Relaxed structures: I-4 ZnAl2Te4(001) on Pm-3m BaSnO3(100)

2 cells of ZnAl2Te4(001) on 4 of BaSnO3(100), with [100] along [011]; the film is strained by −2.9% and −2.9% in the plane and +2.8% along its normal. The learned potential PET-MAD placed the film on the substrate, for up to three pairs of terminations. DFT then relaxed up to 6 Å on each side of the interface, with the rest of the substrate held and the rest of the film rigid, and the same atoms of each slab alone.

The interface (16 Al, 20 Ba, 60 O, 20 Sn, 32 Te and 8 Zn atoms), relaxed in r2SCAN+rVV10:
156
Lattice="4.1233 4.1233 0 -8.2465 8.2465 0 0 0 56" pbc="T T F"
O 2.059 2.06 6.556
O -2.065 6.183 6.556
O 2.059 6.183 6.556
O -2.065 10.307 6.556
Ba -4.122 4.122 6.68
Ba 0.001 4.122 6.68
Ba -8.245 8.245 6.68
Ba -4.122 8.245 6.68
O 0 2.06 8.616
Sn 2.06 2.059 8.595
O -2.061 4.122 8.617
O 2.062 4.122 8.617
O -4.123 6.183 8.616
Sn -2.063 6.183 8.595
O 0 6.183 8.616
Sn 2.061 6.183 8.595
O -6.184 8.245 8.617
O -2.061 8.245 8.617
O -4.123 10.306 8.616
Sn -2.063 10.306 8.595
O -2.063 2.062 10.666
O 2.061 2.062 10.666
Ba -0.003 4.12 10.695
Ba 4.121 4.12 10.695
O -6.186 6.185 10.666
O -2.063 6.185 10.666
Ba -4.126 8.244 10.695
Ba -0.002 8.244 10.695
Sn -2.062 2.062 12.729
O 0 2.062 12.729
Sn 2.062 2.062 12.729
O -2.062 4.123 12.729
O 2.062 4.123 12.729
Sn -6.185 6.185 12.729
O -4.123 6.185 12.729
Sn -2.062 6.185 12.729
O 0 6.185 12.729
O -6.185 8.246 12.729
O -2.062 8.246 12.729
O -4.123 10.308 12.729
Ba 0 0 14.791
O -2.062 2.062 14.791
O 2.062 2.062 14.791
Ba -4.123 4.123 14.791
Ba 0 4.123 14.791
O -6.185 6.185 14.791
O -2.062 6.185 14.791
Ba -4.123 8.246 14.791
Sn -2.062 2.062 16.852
O 0 2.062 16.852
Sn 2.062 2.062 16.852
O -2.062 4.123 16.852
O 2.062 4.123 16.852
Sn -6.185 6.185 16.852
O -4.123 6.185 16.852
Sn -2.062 6.185 16.852
O 0 6.185 16.852
O -6.185 8.246 16.852
O -2.062 8.246 16.852
O -4.123 10.308 16.852
Ba 0 0 18.914
O -2.062 2.062 18.914
O 2.062 2.062 18.914
Ba -4.123 4.123 18.914
Ba 0 4.123 18.914
O -6.185 6.185 18.914
O -2.062 6.185 18.914
Ba -4.123 8.246 18.914
O -0.008 2.07 20.972
Sn 2.061 2.06 20.981
O -2.068 4.128 20.962
O 2.043 4.127 20.967
Sn -6.189 6.194 20.984
O -4.114 6.169 20.952
Sn -2.063 6.183 20.968
O -0.011 6.194 20.97
Sn 2.07 6.171 20.984
O -6.165 8.239 20.97
O -2.055 8.238 20.958
O -4.113 10.295 20.985
Ba 0.001 8.24 22.778
O 2.053 2.062 23.006
Ba 0.029 4.072 23.045
Ba -4.152 8.285 23.031
O -6.069 6.109 23.065
O -2.092 6.192 23.113
O 1.985 6.253 23.058
Ba -4.121 12.363 23.055
O 0.012 2.097 24.924
O 2.017 4.098 24.859
O -6.134 8.252 24.852
O -4.128 10.243 24.891
O -2.369 4.116 25.14
Sn -6.178 10.283 25.132
Sn 2.16 6.057 25.152
Sn -2.063 6.172 25.173
O -1.748 8.263 25.16
Sn -2.157 10.396 25.162
O 0.012 6.438 25.255
O -4.129 5.899 25.397
Al 0.006 8.215 25.75
Te 2.054 2.698 27.927
Te -2.075 2.662 27.958
Te -6.191 6.833 27.972
Te -2.019 6.766 28.013
Zn 0.042 2.111 29.449
Al -4.144 10.378 29.403
Zn -4.158 6.245 29.482
Al 0.034 6.191 29.477
Te -3.961 4.186 31.079
Te -0.153 4.195 31.125
Te -8.105 8.315 31.07
Te -4.268 8.368 31.091
Al 2.074 4.233 32.5
Al -2.05 8.356 32.5
Te -2.043 2.309 33.931
Te -2.056 6.155 33.931
Te -6.166 6.432 33.931
Te -6.179 10.279 33.931
Al 0.011 2.17 35.54
Al -4.112 6.293 35.54
Zn 0.015 6.292 35.55
Zn -4.108 10.415 35.55
Te 0.159 4.216 37.161
Te 3.988 4.247 37.159
Te -3.964 8.339 37.161
Te -0.136 8.37 37.159
Al -2.05 4.233 38.581
Al -6.173 8.356 38.581
Te 2.08 2.309 40.011
Te 2.067 6.155 40.012
Te -2.043 6.432 40.011
Te -2.056 10.279 40.012
Zn 0.015 2.168 41.631
Zn -4.108 6.292 41.631
Al 0.011 6.293 41.62
Al -4.112 10.416 41.62
Te -3.964 4.216 43.241
Te -0.136 4.247 43.239
Te -8.087 8.339 43.241
Te -4.259 8.37 43.239
Al 2.074 4.233 44.661
Al -2.05 8.356 44.661
Te -2.132 2.322 46.028
Te -1.968 6.146 46.034
Te -6.049 6.507 46.087
Te -6.286 10.2 46.081
Zn -4.102 10.414 47.612
Al -0.179 2.357 47.741
Al -3.918 6.102 47.752
Zn 0.015 6.29 47.873
Al -6.174 8.363 48.223
Te 3.858 4.246 49.235
Te -3.842 8.338 49.246
Te -4.19 4.244 49.413
Te 0.096 4.207 49.411

The strained slab of I-4 ZnAl2Te4(001) alone (16 Al, 32 Te and 8 Zn atoms), relaxed in r2SCAN+rVV10:
56
Lattice="4.1233 4.1233 0 -8.2465 8.2465 0 0 0 35.84" pbc="T T F"
Te 2.056 2.205 7.05
Te -6.042 6.386 7.13
Te -2.359 2.517 7.151
Te -1.947 6.162 7.235
Al -0.55 8.319 7.653
Zn 0.025 2.268 8.63
Al -4.211 10.467 8.662
Zn -4.004 6.665 8.78
Al 0.084 5.93 8.928
Te 0.07 0.161 10.306
Te -4.016 4.172 10.344
Te -4.271 8.502 10.495
Te -0.209 4.078 10.615
Al 2.078 4.23 11.869
Al -2.045 8.354 11.869
Te -2.038 2.306 13.3
Te -2.051 6.153 13.3
Te -6.162 6.43 13.3
Te -6.175 10.276 13.3
Al 0.016 2.167 14.909
Al -4.107 6.29 14.909
Zn 0.02 6.289 14.92
Zn -4.104 10.412 14.92
Te 0.164 4.213 16.53
Te 3.992 4.244 16.528
Te -3.959 8.337 16.53
Te -0.131 8.367 16.528
Al -2.045 4.23 17.95
Al -6.168 8.354 17.95
Te 2.085 2.306 19.381
Te 2.072 6.153 19.381
Te -2.038 6.43 19.381
Te -2.051 10.276 19.381
Zn 0.02 2.166 21
Zn -4.104 6.289 21
Al 0.016 6.29 20.989
Al -4.107 10.414 20.989
Te -3.959 4.213 22.61
Te -0.131 4.244 22.608
Te -8.083 8.337 22.61
Te -4.254 8.367 22.608
Al 2.078 4.23 24.03
Al -2.045 8.354 24.03
Te -2.127 2.32 25.397
Te -1.964 6.143 25.404
Te -6.044 6.504 25.456
Te -6.281 10.197 25.45
Zn -4.097 10.411 26.981
Al -0.174 2.355 27.11
Al -3.913 6.099 27.121
Zn 0.02 6.287 27.242
Al -6.169 8.36 27.592
Te 3.863 4.244 28.605
Te -3.837 8.335 28.615
Te -4.185 4.242 28.782
Te 0.101 4.204 28.78

The interface (16 Al, 20 Ba, 60 O, 20 Sn, 32 Te and 8 Zn atoms), relaxed in r2SCAN+rVV10:
156
Lattice="4.1233 4.1233 0 -8.2465 8.2465 0 0 0 57.6" pbc="T T F"
O -0.001 2.059 7.179
Sn 2.06 2.06 7.197
O -2.059 4.122 7.178
O 2.064 4.122 7.178
O -4.124 6.182 7.179
Sn -2.063 6.184 7.197
O -0.001 6.182 7.179
Sn 2.06 6.184 7.197
O -6.182 8.245 7.178
O -2.059 8.245 7.178
O -4.124 10.306 7.179
Sn -2.063 10.307 7.197
O 2.062 2.061 9.223
Ba -0.002 4.12 9.17
O -2.062 6.184 9.223
O 2.062 6.184 9.223
Ba -4.125 8.243 9.17
Ba -0.002 8.243 9.17
O -2.062 10.307 9.223
Ba -4.125 12.366 9.17
O 0.001 2.061 11.279
O -2.059 4.122 11.28
O 2.064 4.122 11.28
O -4.122 6.184 11.279
Sn -2.061 6.183 11.285
O 0.001 6.184 11.279
Sn 2.062 6.183 11.285
O -6.183 8.245 11.28
O -2.059 8.245 11.28
Sn -6.184 10.306 11.285
O -4.123 10.308 11.279
Sn -2.061 10.306 11.285
Ba 0 0 13.34
O -2.062 2.062 13.34
O 2.062 2.062 13.34
Ba -4.123 4.123 13.34
Ba 0 4.123 13.34
O -6.185 6.185 13.34
O -2.062 6.185 13.34
Ba -4.123 8.246 13.34
Sn -2.062 2.062 15.401
O 0 2.062 15.401
Sn 2.062 2.062 15.401
O -2.062 4.123 15.401
O 2.062 4.123 15.401
Sn -6.185 6.185 15.401
O -4.123 6.185 15.401
Sn -2.062 6.185 15.401
O 0 6.185 15.401
O -6.185 8.246 15.401
O -2.062 8.246 15.401
O -4.123 10.308 15.401
Ba 0 0 17.463
O -2.062 2.062 17.463
O 2.062 2.062 17.463
Ba -4.123 4.123 17.463
Ba 0 4.123 17.463
O -6.185 6.185 17.463
O -2.062 6.185 17.463
Ba -4.123 8.246 17.463
Sn -2.062 2.062 19.525
O 0 2.062 19.525
Sn 2.062 2.062 19.525
O -2.062 4.123 19.525
O 2.062 4.123 19.525
Sn -6.185 6.185 19.525
O -4.123 6.185 19.525
Sn -2.062 6.185 19.525
O 0 6.185 19.525
O -6.185 8.246 19.525
O -2.062 8.246 19.525
O -4.123 10.308 19.525
Ba 0 0 21.583
O 2.062 2.062 21.556
Ba -4.123 4.124 21.554
Ba 0.009 4.113 21.571
O -6.127 6.131 21.606
O -2.061 6.185 21.579
O 2.001 6.24 21.607
Ba -4.133 8.257 21.572
O -0.003 2.078 23.572
Sn 2.061 2.062 23.607
O 2.046 4.127 23.573
Sn -2.062 6.186 23.617
O -6.171 8.244 23.573
O -4.122 10.293 23.575
Sn -2.058 2.059 23.677
O -2.082 4.169 23.738
O -2.043 8.203 23.737
Sn -2.067 10.312 23.677
O -4.077 6.184 23.761
O -0.047 6.188 23.766
O 2.061 2.063 25.611
Ba -4.125 4.126 25.614
O -2.017 2.038 25.666
Ba 0.144 3.975 25.673
Ba 4.118 4.122 25.707
Ba -4.275 8.392 25.671
O -2.099 10.335 25.666
O -2.064 6.189 26.105
Al -2.066 6.192 27.809
Te 2.064 4.172 28.833
Te -6.211 8.222 28.832
Te -2.083 3.863 28.891
Te -2.061 8.524 28.888
Al 4.112 4.134 30.38
Zn 0.159 4.098 30.523
Zn -4.304 8.291 30.52
Al -0.012 8.257 30.554
Te 0.128 2.022 32.108
Te -3.959 6.204 32.11
Te -0.189 6.186 32.111
Te -4.274 10.367 32.107
Al 2.05 6.196 33.512
Al -2.074 10.319 33.512
Te 2.043 3.995 34.943
Te -2.067 4.272 34.943
Te -2.08 8.118 34.943
Te -6.19 8.395 34.943
Al -0.013 4.133 36.552
Zn 4.114 4.131 36.562
Al -4.136 8.256 36.552
Zn -0.009 8.254 36.562
Te -0.16 2.086 38.171
Te -4.283 6.21 38.171
Te 0.135 6.179 38.173
Te -3.988 10.302 38.173
Al 2.05 2.072 39.593
Al -2.074 6.196 39.593
Te -2.08 3.995 41.024
Te 2.056 4.272 41.024
Te -6.203 8.118 41.024
Te -2.067 8.395 41.024
Zn -0.009 4.131 42.643
Al 4.111 4.133 42.632
Zn -4.132 8.254 42.643
Al -0.013 8.256 42.632
Te 0.135 2.056 44.253
Te -3.988 6.179 44.253
Te -0.16 6.21 44.251
Te -4.283 10.333 44.251
Al 2.05 6.196 45.673
Al -2.074 10.319 45.673
Te -2.156 4.285 47.039
Te -1.992 8.109 47.046
Te 1.937 3.916 47.093
Te -6.073 8.47 47.099
Zn -0.003 0.007 48.624
Al -0.203 4.32 48.753
Al -3.942 8.065 48.764
Zn -0.009 8.253 48.885
Al 2.049 2.079 49.235
Te -0.289 2.086 50.248
Te -3.866 10.301 50.258
Te -4.214 6.207 50.425
Te 0.072 6.17 50.423
